Relaxed structures: amorphous Hf31Y29La26Si14 oxide

A learned potential made each cell by melting and quenching, and DFT then relaxed it at 0 K.

A cell of the glass, with its volume free (Hf11La9O62Si5Y11), relaxed in r2SCAN+rVV10:
98
Lattice="11.1863 0 0 0 11.1863 0 0 0 11.1863" pbc="T T T"
O 4.676 7.27 0.069
Hf 6.056 1.577 0.217
O 4.375 4.684 0.219
O 11.011 0.649 0.318
O 10.054 2.951 0.349
Hf 5.338 9.202 0.372
O 4.021 1.891 0.513
O 1.329 4.614 0.617
Si 5.185 5.926 0.848
O 6.82 5.904 0.751
O 9.654 5.843 0.99
La 10.724 9.591 0.974
O 5.973 10.958 1.165
O 1.101 7.413 1.424
Y 3.17 0.089 1.634
Hf 8.22 7.376 1.613
Hf 11.101 1.897 1.975
O 6.232 2.574 2.005
O 6.525 8.38 1.956
Hf 0.272 5.666 2.103
O 1.853 1.819 2.247
La 3.468 3.62 2.241
O 4.075 9.297 2.21
O 4.695 5.956 2.399
O 1.423 10.061 2.468
O 9.534 8.462 2.652
O 10.862 3.694 2.891
O 10.422 0.432 3.075
O 2.076 5.429 3.108
La 2.628 7.942 3.306
Y 5.789 9.81 3.419
O 4.621 0.698 3.514
O 7.978 6.415 3.588
Hf 6.338 1.996 3.873
O 10.794 5.973 4.026
O 8.296 2.135 4.111
Y 5.873 6.173 4.218
La 9.038 4.33 4.291
Hf 0.486 10.463 4.259
O 5.798 3.863 4.494
O 0.638 8.367 4.629
Y 9.725 7.811 4.737
O 5.15 8.183 4.722
O 3.029 3.06 4.768
O 6.981 11.137 4.806
Y 1.418 4.744 5.041
O 2.448 9.99 5.127
Y 3.256 0.81 5.324
O 9.928 10.047 5.278
O 0.817 0.926 5.397
O 3.982 5.722 5.581
Y 9.236 0.835 5.748
O 5.599 1.697 6.014
O 10.953 3.725 6.11
Hf 4.39 3.883 6.062
Si 6.24 0.178 6.26
O 6.58 6.13 6.436
O 9.203 6.216 6.448
O 8.329 3.401 6.554
O 5.014 10.389 6.616
O 1.463 6.399 6.675
Y 1.483 8.64 6.707
La 5.064 7.916 7.047
O 2.298 4.007 7.203
O 7.47 0.201 7.318
O 3.118 1.44 7.409
Y 0.972 1.882 7.367
Si 7.845 6.552 7.356
Hf 9.701 4.438 7.492
O 7.569 8.103 7.72
O 10.835 8.614 7.835
O 10.051 1.39 7.865
O 5.128 3.851 7.906
Si 1.74 5.384 7.899
O 3.144 8.475 8.169
O 1.194 10.708 8.173
La 6.98 2.491 8.281
O 0.253 5.13 8.633
O 8.138 5.579 8.648
La 3.711 10.801 8.817
Si 0.093 9.738 8.899
O 2.718 5.683 9.129
O 9.495 3.467 9.283
Y 7.927 9.668 9.275
O 5.232 1.328 9.477
O 9.982 10.493 9.526
O 1.149 2.513 9.601
La 3.709 3.283 9.602
O 5.808 9.477 9.626
Hf 9.828 1.347 9.962
O 0.76 9.026 10.204
O 7.945 0.867 10.279
Hf 0.192 3.973 10.368
O 6.722 3.293 10.487
La 2.421 7.522 10.549
Y 8.236 4.685 10.795
O 3.481 9.905 10.998
O 8.489 8.556 11.151

A cell of the glass, with its volume free (Hf11La10O62Si5Y10), relaxed in r2SCAN+rVV10:
98
Lattice="11.2037 0 0 0 11.2037 0 0 0 11.2037" pbc="T T T"
Si 7.409 9.947 0.189
O 7.066 0.312 0.309
O 8.943 9.514 0.279
O 9.225 2.772 0.361
Si 9.947 4.197 0.426
O 0.399 4.123 0.454
La 5.546 7.311 0.484
O 11.174 7.693 0.718
Y 5.684 3.727 0.974
La 2.339 2.989 1.198
O 2.986 7.312 1.241
O 0.445 10.524 1.404
O 6.559 9.335 1.474
Y 5.021 11.086 1.517
O 9.533 5.222 1.669
La 0.899 6.059 2.051
O 5.912 1.882 2.163
O 6.251 5.431 2.161
O 3.259 0.986 2.306
O 0.518 1.817 2.313
La 9.997 9.088 2.407
O 8.05 7.537 2.469
O 4.023 3.843 2.59
Si 3.268 8.081 2.666
O 2.737 9.595 2.684
O 4.869 7.936 2.929
Hf 1.496 0.163 2.981
Hf 8.065 5.678 3.248
O 10.971 7.339 3.411
Hf 7.42 1.772 3.451
O 8.184 3.563 3.474
O 9.171 0.813 3.568
O 2.552 7.081 3.731
O 5.993 10.703 3.726
Y 4.612 5.627 3.799
Hf 6.75 8.704 3.751
O 1.311 4.495 3.952
Y 4.121 2.109 4.15
La 10.796 2.921 4.157
O 8.547 9.408 4.339
O 0.227 10.181 4.263
O 6.538 6.608 4.517
O 1.87 1.38 4.604
O 9.175 5.806 4.934
O 6.246 1.835 5.005
Y 0.892 8.061 5.061
O 4.014 3.981 5.25
Hf 9.687 10.861 5.178
Hf 2.241 4.772 5.725
O 6.2 9.096 5.81
O 10.47 1.471 5.911
Hf 5.913 11.171 5.866
O 4.038 0.649 5.987
O 3.77 6.495 5.974
O 8.003 0.127 6.327
O 1.201 6.337 6.427
Si 9.383 6.462 6.418
O 10.257 7.859 6.405
O 1.297 3.294 6.607
Y 5.777 6.989 6.634
Y 1.986 1.151 6.757
O 1.737 8.94 6.913
O 7.938 6.899 7.109
O 10.26 10.427 7.17
O 9.903 5.254 7.399
Hf 9.5 1.314 7.736
Hf 2.666 7.213 7.661
La 8.058 9.363 7.864
O 8.021 2.563 8.039
O 5.695 5.331 8.001
O 5.945 10.98 8.019
Hf 0.087 8.938 8.227
O 2.638 5.24 8.258
O 4.457 8.143 8.292
O 3.073 2.201 8.575
La 0.438 4.389 8.637
O 10.959 2.09 8.835
La 7.771 4.824 8.763
O 2.965 10.832 8.84
Y 4.312 4.046 8.988
O 9.637 8.117 9.036
O 8.742 0.207 9.241
O 1.421 7.667 9.214
Hf 4.726 9.87 9.228
Y 6.831 1.35 9.532
Si 3.114 1.026 9.706
O 0.326 10.237 9.674
O 6.686 9.305 10.041
O 6.251 3.363 10.061
O 9.753 5.086 10.246
O 4.612 0.869 10.393
O 7.229 6.417 10.615
O 1.97 1.215 10.822
Y 9.268 7.213 10.929
La 10.593 0.791 10.974
O 3.865 4.296 11.075
O 4.215 9.465 11.132
La 1.735 9.133 11.157

A cell of the glass, with its volume free (Hf12La9O64Si5Y11), relaxed in r2SCAN+rVV10:
101
Lattice="11.2079 0 0 0 11.2079 0 0 0 11.2079" pbc="T T T"
O 3.832 10.501 0.366
Si 10.354 0.217 0.465
O 10.918 5.341 0.556
Y 2.202 0.847 0.67
O 0.468 10.474 0.701
La 6.463 6.86 0.82
O 10.68 1.741 0.896
Y 3.766 4.345 0.915
Hf 3.483 8.482 0.938
O 1.928 3.044 1.015
O 8.21 8.486 0.958
O 4.344 2.073 1.129
O 1.323 7.496 1.538
O 9.235 10.87 1.55
O 6.742 0.878 1.571
Y 10.354 8.648 1.623
Hf 7.151 10.026 1.589
O 6.272 4.02 1.718
O 3.862 6.604 1.664
O 5.519 8.867 2.041
Si 10.442 5.325 2.132
O 9.195 4.213 2.241
O 9.843 6.748 2.647
Hf 5.613 2.166 2.795
O 2.217 0.715 2.865
La 9.348 1.845 2.983
O 3.067 8.833 2.978
O 0.54 5.053 3.079
O 6.636 6.547 3.066
O 3.058 4.77 3.195
Hf 2.213 6.616 3.207
Y 1.841 2.91 3.317
Hf 7.43 4.751 3.454
O 7.433 9.759 3.634
O 5.169 0.375 3.693
O 7.319 2.567 3.831
O 10.213 9.36 3.824
Hf 3.409 10.619 3.843
O 4.148 2.769 3.975
Hf 5.352 7.867 4.077
O 11.128 2.346 4.373
Si 8.812 9.914 4.435
O 3.842 6.637 4.729
O 1.201 7.477 4.694
O 9.064 0.283 4.785
O 5.952 4.592 4.798
O 8.573 5.275 4.96
Hf 3.98 4.445 5.124
La 10.126 7.021 5.232
O 4.52 9.395 5.195
O 2.162 10.7 5.397
O 2.188 3.465 5.562
O 6.578 7.495 5.57
Y 0.019 10.878 5.617
La 6.454 0.467 5.714
O 8.711 9.218 5.887
Hf 0.239 3.187 6.198
Y 2.411 8.492 6.238
O 0.146 5.354 6.406
Y 6.985 5.451 6.55
O 4.837 1.614 6.698
O 0.432 1.313 6.948
O 9.599 3.353 6.938
O 0.333 9.218 6.965
O 4.739 4.572 7.15
Hf 7.358 8.46 7.259
O 8.584 6.782 7.366
La 2.692 1.075 7.587
O 2.242 6.539 7.599
O 6.47 10.288 7.645
O 7.823 1.552 7.671
Si 1.004 5.487 7.775
O 2.781 9.954 8.032
Si 8.62 2.935 8.113
O 1.321 3.89 8.093
O 5.743 7.529 8.111
O 7.376 4.017 8.265
Y 5.537 2.747 8.408
O 8.48 8.984 8.886
La 4.173 5.996 8.981
O 0.098 5.993 9.059
La 4.701 9.511 9.152
Y 7.941 11.115 9.231
La 0.65 9.863 9.287
O 4.342 1.063 9.409
Y 9.248 7.006 9.458
O 9.295 2.974 9.604
O 1.445 1.087 9.791
O 9.906 0.003 10.141
O 6.778 1.82 10.125
La 0.43 3.281 10.315
O 5.216 4.294 10.263
O 2.309 8.276 10.382
O 2.431 5.261 10.555
O 7.945 5.805 10.626
O 10.762 8.101 10.638
O 4.822 7.808 10.722
O 6.498 10.352 10.785
Y 7.449 3.775 10.899
Hf 1.068 6.72 10.866
Hf 5.35 0.824 11.134

A cell of the glass, with its volume free (Hf11La10O62Si5Y10), relaxed in r2SCAN+rVV10:
98
Lattice="11.0319 0 0 0 11.0319 0 0 0 11.0319" pbc="T T T"
O 9.582 8.11 0.057
O 2.171 1.384 0.221
La 2.238 3.733 0.243
La 3.078 8.378 0.405
O 6.43 4.679 0.592
O 1.119 5.965 0.758
Y 5.755 2.62 0.949
Hf 10.389 9.62 1.209
Hf 8.287 4.791 1.366
O 7.714 6.952 1.38
O 8.031 2.845 1.631
La 5.922 10.147 1.589
O 3.982 4.208 1.752
Hf 5.266 5.804 1.829
O 4.967 7.793 1.923
O 8.61 10.353 2.094
O 4.615 1.23 2.168
Y 2.373 0.698 2.274
O 3.547 9.833 2.292
O 1.342 2.955 2.564
O 9.977 4.91 2.607
Hf 0.534 6.405 2.594
O 0.566 10.457 2.608
O 2.115 7.582 2.835
O 10.396 8.018 2.76
O 7.077 5.343 3.154
O 6.55 0.694 3.426
Hf 3.843 8.292 3.687
Si 5.067 1.473 3.838
O 4.338 6.08 3.775
La 7.941 7.569 3.774
Hf 8.429 0.241 3.886
O 9.799 1.681 3.927
O 5.494 3.066 3.91
Hf 10.866 3.386 3.856
La 3.085 3.91 3.999
O 5.842 9.068 4.09
O 3.345 1.508 4.16
O 0.886 5.258 4.287
Hf 0.461 9.363 4.335
O 9.305 9.587 4.613
Y 7.437 3.841 4.773
O 2.456 9.609 4.781
O 9.61 4.219 5.353
O 0.471 7.691 5.424
O 5.217 0.986 5.515
O 7.787 1.828 5.608
O 0.971 2.816 5.59
O 6.634 7.109 5.718
O 4.077 7.885 5.803
Y 4.881 5.85 5.936
Hf 10.718 5.886 6.034
O 7.338 10.515 5.96
O 0.253 10.592 5.952
O 9.096 7.052 6.115
La 2.595 0.543 6.241
Hf 5.855 8.971 6.184
Si 6.629 0.926 6.333
O 3.635 4.152 6.324
O 6.577 4.463 6.661
La 10.072 1.671 6.757
Y 9.299 9.219 6.861
La 2.165 8.254 7.145
O 1.198 5.866 7.298
O 4.806 10.023 7.501
Y 1.865 3.678 7.598
Y 7.559 6.337 7.698
O 3.381 1.992 7.834
O 7.245 8.65 7.753
O 6.415 1.31 7.884
Y 5.084 3.281 8.124
O 9.699 5.391 8.096
O 0.738 1.368 8.269
O 5.103 6.162 8.265
O 10.952 8.656 8.269
O 9.433 10.919 8.298
O 2.162 10.228 8.453
O 9.175 2.851 8.646
Si 9.914 4.172 9.177
O 3.267 4.587 9.157
O 2.729 7.207 9.229
Y 6.342 10.253 9.165
Hf 0.256 10.543 9.154
O 0.499 4.094 9.408
Si 3.92 6.071 9.387
Y 3.404 0.71 9.65
O 7.928 6.63 9.777
La 0.154 6.852 9.76
O 4.645 2.53 10.158
O 4.539 10.073 10.529
La 8.797 1.658 10.725
O 9.36 4.441 10.694
O 7.108 9 10.804
O 10.401 0.123 10.933
O 6.772 0.796 10.914
O 0.901 9.119 10.879
O 4.322 6.268 10.953
Si 8.001 7.681 10.964

A cell of the glass, with its volume free (Hf11La9O62Si5Y11), relaxed in r2SCAN+rVV10:
98
Lattice="11.2702 0 0 0 11.2702 0 0 0 11.2702" pbc="T T T"
La 5.186 9.837 0.061
O 8.502 0.509 0.488
O 1.75 5.671 0.541
Y 9.987 2.146 0.631
Si 0.114 5.762 0.58
O 6.652 2.808 0.728
O 11.074 4.158 0.783
Y 5.791 5.013 0.93
O 9.757 9.341 0.983
Hf 1.617 0.328 1.054
Hf 1.922 3.472 1.102
O 2.951 1.762 1.517
O 3.806 4.251 1.505
O 7.033 8.922 1.523
O 10.664 6.532 1.799
O 4.996 7.002 1.842
Hf 8.402 10.448 2.025
O 0.486 2.005 2.156
Si 7.149 2.275 2.2
O 8.708 2.721 2.435
Y 3.036 6.113 2.539
Y 11.207 8.64 2.518
O 6.919 0.664 2.591
O 1.965 7.957 2.553
O 7.214 5.822 2.731
O 1.319 10.506 2.676
O 1.659 4.331 2.993
Hf 6.478 7.716 3.121
O 6.182 3.1 3.232
La 10.557 4.154 3.276
O 9.936 10.742 3.39
La 3.815 2.766 3.5
O 7.796 9.348 3.811
O 5.11 8.914 4
O 4.045 0.427 4.13
Y 0.428 0.769 4.158
O 4.425 5.205 4.223
La 2.878 9.153 4.287
O 10.5 8.205 4.544
Y 6.083 10.875 4.491
Y 6.559 4.756 4.63
O 10.505 2.464 4.957
O 1.961 2.165 5.198
O 6.926 6.916 5.181
Hf 9.305 9.861 5.209
O 0.124 4.97 5.277
O 1.981 7.05 5.295
O 1.883 10.835 5.477
O 7.938 0.046 5.607
O 4.617 2.549 5.832
Hf 0.028 6.891 5.95
Hf 3.494 0.833 6.092
Y 3.462 5.659 6.119
O 7.169 2.954 6.176
Hf 0.711 3.375 6.278
O 10.625 11.151 6.271
O 9.188 6.279 6.478
Si 7.857 7.22 6.508
O 5.054 10.922 6.498
Y 8.988 1.654 6.6
O 8.235 8.805 6.559
O 5.428 4.724 6.905
Si 5.715 3.08 6.955
O 0.055 8.608 7.048
O 2.303 4.207 7.203
Hf 1.099 10.395 7.34
O 2.718 9.08 7.385
O 10.568 3.026 7.615
O 2.41 0.702 7.857
O 0.347 6.158 7.877
O 6.998 7.069 7.883
O 4.008 6.734 7.988
La 6.606 10.039 8.083
O 5.257 2.315 8.31
O 8.166 0.642 8.465
Si 3.396 8.181 8.556
O 7.22 4.055 8.662
La 9.482 4.704 8.802
Hf 5.978 5.592 8.842
Hf 0.193 7.896 8.981
O 0.535 9.935 9.192
O 4.646 8.928 9.251
La 2.428 5.16 9.411
O 9.611 8.364 9.389
O 2.209 7.658 9.582
Y 3.539 1.324 9.679
Y 7.081 2.08 9.871
La 9.642 10.678 9.952
O 5.518 0.438 10.132
O 9.157 2.936 10.129
O 4.605 4.984 10.143
O 7.282 9.467 10.191
O 2.218 3.029 10.4
O 10.839 6.276 10.417
O 7.052 5.929 10.57
O 0.068 0.608 11.143
O 2.994 10.923 11.076
La 8.403 7.638 11.173

A cell of the glass, with its volume free (Hf11La10O62Si5Y10), relaxed in r2SCAN+rVV10:
98
Lattice="10.9997 0 0 0 10.9997 0 0 0 10.9997" pbc="T T T"
O 8.254 0.022 0.337
O 8.369 3.022 0.451
O 9.021 6.56 0.48
O 1.204 7.077 0.592
O 3.323 3.45 1.018
O 1.379 1.329 1.236
O 3.492 10.904 1.219
O 4.039 8.218 1.29
O 5.56 1.455 1.473
O 10.802 3.959 1.503
O 5.737 4.312 1.492
Y 1.948 9.256 1.475
O 7.164 8.622 1.618
O 10.877 9.94 1.618
Si 9.395 3.117 1.698
Y 5.541 10.181 1.716
O 9.728 1.557 2.117
Hf 3.385 1.744 2.064
Y 8.728 10.148 2.339
Y 1.168 5.656 2.562
O 3.501 5.569 2.732
Y 8.208 6.605 2.673
Si 5.071 5.058 2.752
O 8.551 3.838 2.89
O 5.826 6.517 2.93
Hf 0.478 0.951 3.075
Hf 4.019 7.58 3.174
O 1.983 7.699 3.257
O 1.996 2.418 3.436
O 10.298 6.303 3.384
La 6.567 2.273 3.482
O 4.66 9.431 3.645
O 1.949 10.566 3.564
O 7.114 10.912 3.578
O 4.346 1.256 3.82
O 8.628 8.425 3.835
O 5.19 4.178 4.113
O 10.196 10.662 4.071
La 10.919 8.454 4.438
Y 9.733 4.348 4.674
O 7.834 5.616 4.73
O 10.745 2.214 4.756
O 0.914 4.763 4.791
Y 6.691 9.039 4.927
Hf 3.56 10.801 4.944
Hf 1.607 2.901 5.312
O 4.812 7.404 5.364
O 7.671 2.442 5.561
La 9.138 0.634 5.846
O 5.229 10.369 6.025
O 2.424 1.11 6.079
Y 4.769 5.014 6.13
O 2.763 9.014 6.125
Si 8.053 5.983 6.293
O 2.862 4.008 6.419
O 7.723 7.542 6.517
O 9.644 5.624 6.553
O 10.485 9.136 6.617
O 7.706 10.041 6.646
Si 3.912 7.948 6.653
O 5.125 3.003 6.927
O 7.004 5.038 7.151
O 3.293 6.529 7.18
Hf 6.988 2.897 7.441
La 1.08 5.538 7.363
O 0.757 3.05 7.46
O 9.11 3.008 7.696
Hf 8.873 8.674 7.839
O 10.473 0.702 7.892
Y 3.292 2.301 7.918
O 4.724 8.456 7.984
La 1.312 9.947 7.953
Hf 5.881 10.317 7.986
O 3.935 0.087 8.176
Si 10.493 2.304 8.183
O 6.872 1.084 8.324
O 1.173 7.48 8.688
O 8.912 6.967 8.943
O 7.336 9.236 8.972
O 1.872 1.242 9.42
O 3.133 4.511 9.447
O 6.583 3.56 9.512
O 10.272 9.169 9.466
O 0.033 5.27 9.586
O 10.389 2.52 9.789
La 8.768 4.621 9.762
La 3.276 7.208 9.881
O 4.443 2.087 9.987
Hf 3.544 0.193 10.156
Hf 10.711 7.22 10.188
O 2.298 9.542 10.186
O 5.257 6.075 10.314
O 5.451 10.405 10.311
Y 6.778 1.456 10.579
Hf 4.821 4.091 10.59
La 6.983 7.712 10.559
La 10.425 0.244 10.681
La 1.391 3.383 10.68
